Relaxed point defects in MgCdSi2As4 (I-4)

Each is one defect in a periodic cell, named by the atoms that it adds and removes. Nearby atoms may have rearranged, and its site needn't be the most stable one. Unless it was free, the lattice is the bulk crystal's, which may come from another functional.

Ag in place of one Cd atom (AgAs48Cd11Mg12Si24, charge -1), relaxed in r2SCAN:
96
Lattice="-8.8696 -8.8696 -5.4115 -8.8696 8.8696 5.4115 -5.9131 5.9131 -10.823" pbc="T T T"
Mg -14.777 -2.922 -16.181
As -13.099 -1.459 -14.853
Ag -14.79 0 -13.53
As -19.193 1.711 -12.152
As -13.323 1.685 -12.203
As -13.274 -4.202 -12.147
Mg -17.703 -0.015 -10.87
Mg -11.869 0.008 -10.867
Si -14.766 2.945 -10.847
Si -20.696 2.961 -10.83
Si -8.875 2.955 -10.818
Mg -11.822 5.906 -10.811
As -10.123 -4.456 -9.489
As -13.539 -1.466 -9.498
As -10.135 1.439 -9.51
As -16.031 1.458 -9.505
As -19.448 4.45 -9.491
As -13.545 4.457 -9.495
As -7.633 4.456 -9.489
As -16.039 7.374 -9.492
As -10.116 7.363 -9.496
Cd -11.835 -2.954 -8.111
Si -14.784 -0.001 -8.128
Si -8.88 -0.003 -8.114
Cd -17.733 2.95 -8.129
Cd -11.832 2.954 -8.131
Cd -5.913 2.972 -8.113
Si -20.706 5.924 -8.136
Si -14.783 5.917 -8.115
Si -8.862 5.922 -8.094
Cd -17.758 8.874 -8.118
Cd -11.814 8.869 -8.119
As -7.376 7.182 -6.794
As -10.329 -7.161 -6.727
As -16.239 -1.252 -6.743
As -10.315 -1.267 -6.723
As -13.328 1.248 -6.75
As -7.413 1.249 -6.749
As -16.238 4.661 -6.738
As -10.334 4.652 -6.744
As -19.246 7.157 -6.742
As -13.327 7.168 -6.74
As -16.242 10.573 -6.737
Si -11.821 -5.893 -5.392
Mg -8.886 -2.999 -5.359
Si -11.832 -0.007 -5.417
Si -5.916 -0.003 -5.412
Mg -14.781 2.952 -5.411
Mg -8.872 2.953 -5.413
Mg -2.961 2.959 -5.41
Si -17.745 5.912 -5.413
Si -11.825 5.91 -5.415
Si -5.936 5.922 -5.434
Mg -14.785 8.868 -5.405
As -13.088 -1.492 -4.079
As -7.16 -1.504 -4.084
As -16.497 1.502 -4.079
As -10.58 1.495 -4.087
As -4.668 1.499 -4.081
As -13.076 4.415 -4.079
As -7.164 4.409 -4.09
As -16.495 7.41 -4.078
As -10.571 7.423 -4.101
As -13.078 10.333 -4.083
As -10.565 -4.455 -4.03
Si -11.823 -2.966 -2.726
Si -5.926 -2.963 -2.683
Cd -14.789 0.005 -2.694
Cd -8.874 -0.013 -2.704
Cd -2.955 0.01 -2.691
Si -17.744 2.959 -2.692
Si -11.825 2.953 -2.704
Si -5.923 2.956 -2.704
Cd -14.792 5.906 -2.695
Cd -8.869 5.916 -2.722
Si -11.825 8.871 -2.713
As -10.379 -1.713 -1.331
As -4.453 -1.704 -1.331
As -13.28 1.71 -1.323
As -7.371 1.696 -1.322
As -16.283 4.205 -1.321
As -10.367 4.212 -1.335
As -4.463 4.199 -1.332
As -13.278 7.619 -1.33
As -10.373 10.122 -1.332
Mg -11.828 -0.008 -0.004
Si -14.797 2.936 0.02
Si -8.871 2.957 0
Mg -11.832 5.907 0.007
Mg -5.911 5.911 -0.004
Si -8.872 8.87 -0.003
As -13.546 4.464 1.327
As -7.623 4.459 1.334
As -10.124 7.372 1.33
Si -8.872 5.919 2.715
As -7.431 7.178 4.099

Ag in place of one Cd atom (AgAs48Cd11Mg12Si24, charge +1), relaxed in r2SCAN:
96
Lattice="-8.8696 -8.8696 -5.4115 -8.8696 8.8696 5.4115 -5.9131 5.9131 -10.823" pbc="T T T"
Mg -14.797 -2.927 -16.147
As -13.063 -1.484 -14.777
Ag -14.776 0.003 -13.525
As -13.284 1.718 -12.275
As -13.257 -4.242 -12.149
As -19.218 1.723 -12.135
Si -14.757 -2.956 -10.87
Mg -17.712 0.004 -10.887
Mg -11.863 -0.014 -10.886
Si -14.793 2.947 -10.876
Si -8.881 2.932 -10.822
Mg -17.738 5.933 -10.795
As -10.109 -4.458 -9.471
As -13.532 -1.456 -9.511
As -10.156 1.432 -9.505
As -16.032 1.455 -9.522
As -13.528 4.442 -9.524
As -7.639 4.43 -9.489
As -19.439 4.455 -9.489
As -16.019 7.378 -9.491
As -10.151 7.364 -9.487
Cd -11.825 -2.95 -8.123
Si -14.785 -0.003 -8.13
Si -8.889 -0.02 -8.105
Cd -17.723 2.947 -8.116
Cd -5.915 2.943 -8.116
Cd -11.834 2.951 -8.123
Si -20.655 5.886 -8.072
Si -14.784 5.896 -8.126
Si -8.911 5.879 -8.141
Cd -17.726 8.863 -8.102
Cd -11.84 8.88 -8.107
As -7.397 7.15 -6.863
As -13.331 1.25 -6.753
As -13.322 7.144 -6.753
As -10.319 -7.164 -6.7
As -10.333 -1.279 -6.702
As -16.235 -1.248 -6.739
As -7.433 1.258 -6.739
As -16.228 4.648 -6.739
As -10.326 4.644 -6.719
As -19.213 7.155 -6.719
As -16.231 10.576 -6.727
Si -17.73 0.009 -5.404
Si -11.842 -0.001 -5.406
Si -5.902 0.02 -5.427
Mg -20.669 2.941 -5.389
Mg -14.775 2.95 -5.404
Mg -8.875 2.95 -5.373
Si -17.719 5.897 -5.394
Si -11.83 5.906 -5.408
Mg -14.78 8.852 -5.413
Si -11.843 11.838 -5.39
Mg -8.866 -2.985 -5.333
As -13.102 -1.493 -4.083
As -7.153 -1.468 -4.092
As -16.486 1.507 -4.066
As -10.606 1.497 -4.065
As -4.654 1.505 -4.067
As -13.085 4.417 -4.065
As -7.147 4.437 -4.093
As -16.487 7.409 -4.065
As -10.551 7.412 -4.109
As -13.076 10.316 -4.082
As -10.588 -4.425 -3.94
Si -11.864 -2.913 -2.663
Si -5.878 -2.92 -2.746
Cd -14.795 0.011 -2.684
Cd -8.865 0.025 -2.706
Cd -2.944 0.011 -2.686
Si -17.733 2.957 -2.675
Si -11.843 2.964 -2.681
Si -5.887 2.979 -2.698
Cd -14.782 5.913 -2.68
Cd -8.863 5.917 -2.707
Si -11.801 8.874 -2.716
As -10.379 -1.672 -1.327
As -4.46 -1.708 -1.312
As -13.301 1.706 -1.288
As -7.368 1.742 -1.333
As -16.288 4.216 -1.294
As -10.369 4.217 -1.334
As -4.427 4.226 -1.303
As -13.264 7.627 -1.334
As -10.357 10.122 -1.334
Mg -5.928 0.013 -0.024
Si -8.869 2.982 0.009
Mg -11.802 5.929 -0.005
Mg -5.922 5.91 0.005
Si -2.95 2.947 0.052
Si -14.787 2.979 0.053
As -13.495 4.471 1.335
As -10.114 7.385 1.34
As -7.625 4.48 1.352
Si -8.874 5.94 2.734
As -7.424 7.201 4.125

Ag in place of one Cd atom (AgAs48Cd11Mg12Si24, atomic moments summing to 0.5 μB), relaxed in r2SCAN:
96
Lattice="-8.8696 -8.8696 -5.4115 -8.8696 8.8696 5.4115 -5.9131 5.9131 -10.823" pbc="T T T"
Mg -14.787 -2.925 -16.16
As -13.077 -1.472 -14.811
Ag -14.782 0.003 -13.526
As -13.302 1.708 -12.243
As -13.263 -4.224 -12.149
As -19.206 1.717 -12.144
Si -14.778 -2.954 -10.859
Mg -17.707 -0.006 -10.883
Mg -11.866 -0.005 -10.883
Si -14.782 2.95 -10.863
Si -8.877 2.941 -10.822
Mg -17.74 5.92 -10.81
As -10.115 -4.459 -9.48
As -13.534 -1.46 -9.508
As -10.147 1.433 -9.51
As -16.031 1.455 -9.518
As -13.535 4.448 -9.512
As -7.637 4.439 -9.489
As -19.441 4.45 -9.491
As -16.028 7.376 -9.493
As -10.136 7.362 -9.491
Cd -11.829 -2.951 -8.12
Si -14.784 -0.002 -8.132
Si -8.886 -0.015 -8.111
Cd -17.727 2.946 -8.124
Cd -11.831 2.951 -8.129
Cd -5.913 2.954 -8.116
Si -20.675 5.902 -8.103
Si -14.783 5.905 -8.122
Si -8.891 5.894 -8.122
Cd -17.739 8.868 -8.11
Cd -11.829 8.874 -8.113
As -13.329 1.248 -6.753
As -7.388 7.158 -6.834
As -10.323 -7.163 -6.711
As -10.324 -1.275 -6.712
As -16.237 -1.249 -6.744
As -7.425 1.252 -6.746
As -10.331 4.645 -6.731
As -16.232 4.652 -6.74
As -19.226 7.154 -6.731
As -13.325 7.154 -6.747
As -16.234 10.573 -6.733
Si -11.822 -5.911 -5.375
Si -17.734 0.004 -5.41
Si -11.837 -0.004 -5.412
Si -5.909 0.01 -5.422
Mg -20.683 2.948 -5.4
Mg -8.872 2.95 -5.393
Mg -14.777 2.95 -5.408
Si -17.73 5.903 -5.403
Si -11.827 5.906 -5.412
Mg -14.783 8.858 -5.409
Si -11.835 11.833 -5.404
Mg -8.874 -2.992 -5.345
As -13.096 -1.491 -4.082
As -7.154 -1.485 -4.089
As -16.49 1.505 -4.073
As -10.594 1.497 -4.075
As -4.66 1.501 -4.075
As -13.081 4.416 -4.072
As -7.155 4.423 -4.094
As -16.49 7.407 -4.071
As -10.559 7.417 -4.108
As -13.077 10.322 -4.084
As -10.581 -4.439 -3.982
Si -11.848 -2.935 -2.693
Si -5.897 -2.936 -2.717
Cd -14.793 0.006 -2.688
Cd -8.867 0.009 -2.706
Cd -2.948 0.01 -2.689
Si -17.737 2.957 -2.683
Si -11.835 2.957 -2.691
Si -5.902 2.969 -2.702
Cd -14.786 5.909 -2.686
Cd -8.866 5.916 -2.715
Si -11.811 8.871 -2.717
As -10.38 -1.689 -1.331
As -4.453 -1.705 -1.322
As -13.291 1.707 -1.304
As -7.367 1.722 -1.329
As -16.285 4.21 -1.306
As -10.368 4.213 -1.335
As -4.443 4.214 -1.317
As -13.269 7.623 -1.334
As -10.363 10.121 -1.334
Mg -5.919 0.002 -0.009
Si -14.79 2.96 0.038
Si -8.869 2.97 0.004
Mg -11.814 5.919 -0.001
Mg -5.917 5.912 -0.001
As -13.517 4.469 1.331
As -7.623 4.471 1.343
As -10.118 7.379 1.334
Si -8.873 5.931 2.724
As -7.427 7.189 4.114
